Relaxed structures from a DFT study of an ordered monolayer of the thiol C8H18S (R-SH → RS* + ½ H2, R = octyl) on bare Mo(110)

They can include metastable forms, forms that only their symmetry keeps from distorting, and reference structures, such as a clean host or a free molecule. Many lattices were held, and may come from another functional. Learned potentials proposed many of the starting structures, and made any amorphous part.

A slab (8 C, 17 H, 12 Mo and 1 S atoms), relaxed in rev-vdW-DF2 with the first 6 atoms held:
38
Lattice="0.9076 5.1342 0 -3.6304 2.5671 0 0 0 36" pbc="T T F"
Mo -1.815 1.284 1
Mo -2.723 3.851 1
Mo 0 3.851 1
Mo 0 0 3.223
Mo -0.908 2.567 3.223
Mo -1.815 5.134 3.223
Mo -2.739 3.836 5.434
Mo 0.003 3.866 5.445
Mo -0.906 6.416 5.457
Mo -0.911 2.59 7.606
Mo -1.831 5.145 7.601
Mo -0.008 0.013 7.668
S -0.596 6.164 9.419
H -2.6 3.235 11.076
H -0.212 4.51 11.11
C -0.21 5.612 11.162
H 0.198 2.131 11.617
C -3.438 3.593 11.703
H -1.07 5.938 11.772
C -3.25 3.175 13.166
H -1.088 3.348 13.248
H -2.362 7.203 13.234
H -0.49 0.954 13.756
C -1.97 3.693 13.821
H -1.951 4.799 13.768
H -1.853 2.144 15.327
C -1.843 3.251 15.279
H 0.31 3.449 15.425
H -2.739 3.581 15.839
H -0.583 4.881 15.944
C -0.591 3.773 15.982
C -0.48 3.316 17.437
H -0.471 2.21 17.468
H -1.949 6.126 17.62
H -1.388 3.625 17.986
C -2.871 6.428 18.144
H 0.744 4.964 18.173
H -2.802 6.069 19.182

A slab (8 C, 17 H, 12 Mo and 1 S atoms), relaxed in rev-vdW-DF2 with the first 6 atoms held:
38
Lattice="0.9076 5.1342 0 -3.6304 2.5671 0 0 0 36" pbc="T T F"
Mo -1.815 1.284 1
Mo -2.723 3.851 1
Mo 0 3.851 1
Mo 0 0 3.223
Mo -0.908 2.567 3.223
Mo -1.815 5.134 3.223
Mo -2.714 3.86 5.435
Mo -1.809 1.28 5.455
Mo 0 3.85 5.456
Mo -0.907 2.549 7.627
Mo -1.819 5.115 7.616
Mo -2.717 7.679 7.624
S -0.411 4.234 9.479
H -1.226 6.215 10.574
C -0.948 5.228 10.98
H -3.425 3.051 11.433
H -1.848 4.741 11.392
C 0.192 5.338 11.98
H 0.389 4.35 12.439
H -1.148 2.233 12.579
C -0.993 1.249 13.064
H -2.543 4.133 13.578
H -1.036 6.146 13.581
C 0.13 1.359 14.096
H -3.363 2.948 14.596
H -0.225 3.422 14.639
C -0.121 2.442 15.146
H -1.097 2.256 15.636
H -1.678 5.259 15.721
C -2.659 5.104 16.211
H -2.577 4.135 16.743
H 0.647 4.618 16.69
C -2.9 6.221 17.227
H -0.25 3.498 17.713
H -1.728 1.358 17.839
C -1.81 6.321 18.294
H -1.744 5.391 18.883
H -2.006 7.148 18.995

A slab (8 C, 17 H, 12 Mo and 1 S atoms), relaxed in rev-vdW-DF2 with the first 6 atoms held:
38
Lattice="0.9076 5.1342 0 -3.6304 2.5671 0 0 0 36" pbc="T T F"
Mo -1.815 1.284 1
Mo -2.723 3.851 1
Mo 0 3.851 1
Mo 0 0 3.223
Mo -0.908 2.567 3.223
Mo -1.815 5.134 3.223
Mo -2.717 3.867 5.441
Mo -0.925 6.401 5.434
Mo 0.002 3.849 5.455
Mo -0.004 0.023 7.601
Mo -0.924 2.573 7.596
Mo -1.822 5.145 7.681
S 0.289 3.618 9.406
H -0.873 5.888 11.124
H -3.056 4.619 11.194
C -3.026 5.722 11.187
H -2.606 2.236 11.62
C -1.716 6.268 11.732
H -0.263 3.536 11.752
C -1.547 5.88 13.206
H -0.294 0.918 13.3
H -1.572 4.776 13.296
H -1.158 2.377 13.799
H -2.423 6.242 13.779
C -1.179 1.271 13.864
C -1.06 0.845 15.327
H -0.163 4.872 15.385
H -2.538 3.612 15.479
H -1.051 6.315 15.879
C 0.189 1.373 16.03
H 0.196 2.481 15.984
H -3.325 2.388 17.528
C -3.335 3.494 17.489
H -1.176 3.739 17.682
H -0.616 1.238 18.032
C -2.1 4.046 18.197
H -2.116 5.148 18.216
H -2.038 3.696 19.239

A slab (16 C, 34 H, 28 Mo and 2 S atoms), relaxed in rev-vdW-DF2 with the first 14 atoms held:
80
Lattice="-9.076 2.5671 0 -0.9076 -5.1342 0 0 0 36" pbc="T T F"
Mo -2.723 -3.851 1
Mo -9.076 -1.284 1
Mo -6.353 -1.284 1
Mo -3.63 -1.284 1
Mo -0.908 -1.284 1
Mo -7.261 1.283 1
Mo -4.538 1.284 1
Mo -7.261 -2.567 3.223
Mo -4.538 -2.567 3.223
Mo -1.815 -2.567 3.223
Mo -8.168 0 3.223
Mo -5.446 0 3.223
Mo -2.723 0 3.223
Mo 0 0 3.223
Mo -2.707 -3.837 5.443
Mo -0.919 -1.289 5.447
Mo -7.257 1.306 5.441
Mo -4.546 1.253 5.431
Mo -9.075 -1.278 5.462
Mo -6.354 -1.283 5.473
Mo -3.632 -1.287 5.453
Mo -7.216 -2.601 7.647
Mo -4.538 -2.576 7.613
Mo -1.823 -2.568 7.611
Mo -8.178 0.009 7.636
Mo -2.693 0.018 7.633
Mo -5.498 0.043 7.662
Mo -0.017 -0.021 7.651
S -8.623 -1.577 9.406
S -4.03 -1.027 9.374
H -3.153 -3.341 10.703
H -6.386 1.495 11.05
C -8.137 -1.663 11.195
C -4.046 -1.441 11.192
H -7.19 -1.101 11.243
H -5.088 -1.741 11.392
C -3.077 -2.575 11.501
H -2.036 -2.197 11.47
H -8.061 1.528 11.63
C -7.994 -3.085 11.707
H -8.908 -1.098 11.746
H -3.819 -0.514 11.743
H -1.455 0.054 12.376
H -4.416 -3.622 12.828
C -3.381 -3.227 12.853
H -5.785 0.027 13.084
C -2.422 -4.36 13.217
C -7.492 -3.099 13.155
H -6.515 -2.582 13.205
H -1.399 -3.953 13.34
H -3.37 -2.466 13.657
H -7.425 0.126 13.737
C -6.44 0.631 13.741
H -8.176 -2.504 13.791
H -0.873 -1.797 14.067
H -2.944 -0.371 14.364
C -1.925 0.045 14.496
C -0.97 -1.076 14.902
H -5.068 -1.379 15.087
H -9.033 1.909 15.06
C -5.869 0.631 15.158
H -4.888 1.144 15.157
H -2.912 -4.361 15.326
H -6.694 -1.276 15.765
H -9.36 -1.07 15.756
C -5.711 -0.768 15.752
H -6.522 1.237 15.817
H -2.418 -2.24 15.999
C -1.411 -1.815 16.165
C -9.519 -0.354 16.581
H -8.535 0.063 16.85
H -1.523 -1.088 16.991
H -4.413 -2.832 17.138
H -4.119 -0.299 17.136
C -5.12 -0.767 17.162
H -0.816 -3.487 17.449
C -5.024 -2.165 17.769
H -5.739 -0.123 17.814
H -6.021 -2.626 17.86
H -4.57 -2.145 18.772

A slab (16 C, 34 H, 28 Mo and 2 S atoms), relaxed in rev-vdW-DF2 with the first 14 atoms held:
80
Lattice="4.538 10.2683 0 -3.6304 2.5671 0 0 0 36" pbc="T T F"
Mo -1.815 1.284 1
Mo -2.723 3.851 1
Mo 0 3.851 1
Mo -0.908 6.418 1
Mo 1.815 6.418 1
Mo 0.908 8.985 1
Mo 3.63 8.985 1
Mo 0 0 3.223
Mo -0.908 2.567 3.223
Mo -1.815 5.134 3.223
Mo 0.908 5.134 3.223
Mo 0 7.701 3.223
Mo 2.723 7.701 3.223
Mo 1.815 10.268 3.223
Mo 0.012 3.848 5.378
Mo 0.888 8.966 5.433
Mo -2.721 3.848 5.496
Mo -0.909 6.411 5.478
Mo 1.812 6.429 5.452
Mo 3.652 9.007 5.459
Mo 2.719 11.548 5.464
Mo -0.867 2.597 7.592
Mo -1.816 5.141 7.592
Mo 0.91 5.101 7.608
Mo 2.743 7.698 7.613
Mo 1.798 10.248 7.589
Mo -0.003 7.689 7.678
Mo -3.615 2.571 7.8
S -1.898 1.37 9.372
S 1.438 6.623 9.407
H -1.291 6.586 10.707
H -0.478 5.053 11.033
H 3.93 9.053 11.121
C -2.093 1.522 11.227
C 0.812 6.778 11.164
H -2.051 2.606 11.43
C -0.538 6.109 11.363
H 0.774 7.862 11.368
H 1.134 10.091 11.373
H -1.209 1.039 11.678
C 1.14 11.156 11.674
H 1.59 6.325 11.802
H 0.521 3.459 12.491
H -2.311 4.487 12.837
C -0.972 6.191 12.829
C 1.298 2.99 13.125
H -0.998 7.253 13.146
H 2.397 8.517 13.057
C 0.914 11.281 13.183
H -0.384 9.565 13.363
H -0.205 5.711 13.468
H 0.918 12.351 13.47
C 3.232 8.073 13.632
H 1.76 10.819 13.729
H -1.225 2.939 14.364
C 0.922 3.12 14.601
H -0.405 1.413 14.715
H 0.905 4.194 14.876
C -0.418 2.491 14.976
H 0.801 7.984 14.956
C 2.948 8.216 15.125
H -1.909 5.235 15.219
H 1.668 6.481 15.293
H 2.924 9.29 15.392
C 1.635 7.559 15.549
H 0.152 10.346 15.706
H -2.915 2.412 16.264
C -0.755 2.649 16.46
H -0.784 3.726 16.71
H 2.483 11.178 16.663
C -2.08 1.996 16.85
H -0.829 7.392 16.866
C 1.323 7.714 17.038
H 0.065 2.22 17.066
H 0.096 5.927 17.263
H 1.259 8.79 17.286
C 0.029 7.012 17.446
H 2.167 7.316 17.63
H -2.311 2.144 17.916
H -0.196 7.157 18.514

A slab (16 C, 34 H, 28 Mo and 2 S atoms), relaxed in rev-vdW-DF2 with the first 14 atoms held:
80
Lattice="0 7.7012 0 -6.3532 2.5671 0 0 0 36" pbc="T T F"
Mo -1.815 1.284 1
Mo -5.446 3.851 1
Mo -2.723 3.851 1
Mo 0 3.851 1
Mo -3.63 6.418 1
Mo -0.908 6.418 1
Mo -4.538 8.985 1
Mo 0 0 3.223
Mo -3.63 2.567 3.223
Mo -0.908 2.567 3.223
Mo -4.538 5.134 3.223
Mo -1.815 5.134 3.223
Mo -5.446 7.701 3.223
Mo -2.723 7.701 3.223
Mo -1.831 1.285 5.439
Mo -6.335 6.423 5.427
Mo -3.641 6.39 5.423
Mo -4.526 9.015 5.432
Mo -2.694 3.846 5.489
Mo -5.474 3.851 5.49
Mo -0.907 6.42 5.455
Mo -1.85 5.183 7.625
Mo -5.48 7.733 7.57
Mo -2.688 7.656 7.573
Mo -6.311 10.217 7.638
Mo -3.714 2.626 7.689
Mo -0.898 2.575 7.742
Mo -4.473 5.104 7.666
S -2.365 1.506 9.363
S -5.767 6.209 9.4
H -6.296 3.452 10.832
H -3.212 5.956 10.811
H -1.002 7.205 11.132
C -2.007 1.414 11.176
H -4.092 4.484 11.219
C -5.306 6.267 11.206
H -5.248 7.345 11.432
C -0.792 0.541 11.456
H -1.858 2.457 11.5
C -3.993 5.554 11.485
H -2.925 8.722 11.647
H -6.147 5.836 11.772
H -4.68 2.624 12.594
H -1.485 5.207 12.623
C -0.4 0.575 12.936
C -3.568 5.707 12.949
H -5.704 8.95 13.032
H -2.503 3.835 13.09
H -0.22 1.624 13.242
H -3.396 6.778 13.171
C -5.508 2.315 13.261
C -2.313 4.907 13.296
H -4.395 5.389 13.613
H -1.247 7.925 13.556
H -2.999 1.91 14.429
H -6.161 7.072 14.476
C -5.075 2.455 14.721
C -1.881 5.066 14.754
H -0.869 3.161 14.917
H -4.874 3.523 14.937
H -4.043 8.261 14.891
H -1.671 6.133 14.96
C -3.843 1.63 15.091
C -0.659 4.228 15.129
H -2.727 4.792 15.414
H -5.916 9.869 15.381
H -1.33 1.23 16.267
H -4.509 6.372 16.316
C -3.417 1.801 16.551
C -0.242 4.378 16.593
H -3.221 2.871 16.746
H -5.567 5.032 16.813
H -0.042 5.445 16.804
H -2.38 7.598 16.799
C -2.184 0.975 16.917
C -5.368 6.108 16.954
H -1.091 4.095 17.243
H -4.26 9.224 17.21
H -1.874 1.146 17.959
H -5.066 6.257 18.002

A slab (8 C, 17 H, 16 Mo and 1 S atoms), relaxed in rev-vdW-DF2 with the first 8 atoms held:
42
Lattice="-5.4456 0 0 -0.9076 -5.1342 0 0 0 36" pbc="T T F"
Mo -5.446 -3.851 1
Mo -2.723 -3.851 1
Mo -3.63 -1.284 1
Mo -0.908 -1.284 1
Mo -4.538 -2.567 3.223
Mo -1.815 -2.567 3.223
Mo -2.723 0 3.223
Mo 0 0 3.223
Mo -2.726 -3.844 5.448
Mo -3.638 -1.316 5.436
Mo -0.884 -1.258 5.438
Mo -5.445 -3.851 5.478
Mo -1.769 -2.562 7.634
Mo -5.399 -0.035 7.635
Mo -2.727 -0.013 7.601
Mo -4.597 -2.526 7.688
S -3.07 -3.617 9.356
H -1.162 -0.739 10.825
H -6.246 -4.645 10.886
C -2.792 -3.877 11.176
C -1.746 -4.964 11.37
H -3.772 -4.156 11.6
H -2.482 -2.901 11.587
H -5.388 -2.198 12.478
H -4.069 -1.027 12.552
C -0.591 -0.165 12.841
C -5.032 -1.304 13.027
H -1.549 -0.444 13.322
H -1.141 -4.399 13.379
H -4.15 -3.698 14.17
H -2.831 -2.524 14.255
C -4.801 -1.658 14.497
C -3.804 -2.795 14.712
H -5.769 -1.929 14.962
H -4.45 -0.758 15.039
H -2.002 -0.06 15.896
H -1.597 -4.001 15.987
C -3.593 -3.141 16.187
C -2.584 -4.269 16.4
H -4.564 -3.421 16.636
H -3.258 -2.235 16.727
H -2.448 -4.498 17.469

A slab (8 C, 17 H, 16 Mo and 1 S atoms), relaxed in rev-vdW-DF2 with the first 8 atoms held:
42
Lattice="5.4456 0 0 -1.8152 5.1342 0 0 0 36" pbc="T T F"
Mo 0.908 1.284 1
Mo 3.63 1.284 1
Mo 0 3.851 1
Mo 2.723 3.851 1
Mo 0 0 3.223
Mo 2.723 0 3.223
Mo -0.908 2.567 3.223
Mo 1.815 2.567 3.223
Mo 3.625 1.285 5.446
Mo 0.008 3.839 5.388
Mo 0.909 1.279 5.486
Mo 2.728 3.848 5.486
Mo -0.882 2.583 7.642
Mo -1.753 5.087 7.613
Mo 0.915 5.111 7.627
Mo 1.742 2.614 7.701
S 3.255 1.532 9.363
H 3.183 4.946 10.682
C 3.366 1.132 11.175
H 2.537 0.425 11.34
C 4.717 0.509 11.499
H 0.048 1.296 11.518
H 3.174 2.062 11.732
H -0.784 3.729 12.351
H 2.147 4.037 12.725
C 2.877 4.865 12.818
C -1.202 4.299 13.206
H 1.318 0 13.385
H 4.316 0.375 13.636
H 0.547 2.28 14
H 3.494 2.562 14.256
C 4.194 3.401 14.443
C 0.112 2.844 14.85
H 0.809 3.682 15.044
H 3.762 3.967 15.291
H 1.888 0.831 15.646
H 4.806 1.102 15.892
C 0.058 1.939 16.083
C 1.43 1.392 16.48
H 2.121 2.209 16.745
H -0.374 2.505 16.929
H 1.365 0.712 17.344

A slab (8 C, 17 H, 16 Mo and 1 S atoms), relaxed in rev-vdW-DF2 with the first 8 atoms held:
42
Lattice="3.6304 5.1342 0 -3.6304 2.5671 0 0 0 36" pbc="T T F"
Mo -1.815 1.284 1
Mo 0.908 1.284 1
Mo 0 3.851 1
Mo 2.723 3.851 1
Mo 0 0 3.223
Mo -0.908 2.567 3.223
Mo 1.815 2.567 3.223
Mo 0.908 5.134 3.223
Mo -2.715 3.84 5.407
Mo -1.811 1.289 5.474
Mo -0.001 3.846 5.473
Mo 2.714 3.856 5.459
Mo -3.599 2.562 7.635
Mo -0.932 2.592 7.583
Mo -1.797 5.109 7.63
Mo 0.912 5.132 7.647
S 2.296 4.126 9.438
H -0.443 3.681 10.506
H 1.152 5.566 11.022
C 1.462 4.509 11.079
H 0.652 2.517 11.27
C 0.297 3.565 11.324
H 2.249 4.407 11.845
H -2.288 2.933 12.155
C -0.379 3.82 12.673
H -0.755 4.861 12.71
H -1.151 1.814 12.921
C -1.53 2.854 12.961
H 0.372 3.74 13.484
H 3.152 4.781 13.884
C -2.184 3.106 14.32
H 1.062 1.577 14.355
H 0.691 6.23 14.598
C 0.314 7.27 14.655
H -1.41 3.045 15.11
H 1.377 4.054 15.621
C 3.327 4.944 16.033
H -0.674 0.851 16.087
H -1.083 5.496 16.346
C 2.193 3.973 16.36
H -3.142 2.296 16.802
H 1.762 4.17 17.354
